Relaxed crystal structures

CaAl2S4 (R-3m), relaxed in r2SCAN+rVV10:
{"group": "R-3m", "cell": {"a": 3.776, "c": 37.7}, "sites": [["Ca", "3a", 0, 0, 0], ["Al", "6c", 0, 0, 0.2332], ["S", "6c", 0, 0, 0.1242], ["S", "6c", 0, 0, 0.2902]]}

CaGa2S4 (R-3m), relaxed in r2SCAN+rVV10:
{"group": "R-3m", "cell": {"a": 3.786, "c": 37.787}, "sites": [["Ca", "3a", 0, 0, 0], ["Ga", "6c", 0, 0, 0.2332], ["S", "6c", 0, 0, 0.1252], ["S", "6c", 0, 0, 0.2907]]}

SrAl2S4 (R-3m), relaxed in r2SCAN+rVV10:
{"group": "R-3m", "cell": {"a": 3.837, "c": 38.409}, "sites": [["Sr", "3a", 0, 0, 0], ["Al", "6c", 0, 0, 0.2306], ["S", "6c", 0, 0, 0.1255], ["S", "6c", 0, 0, 0.2865]]}
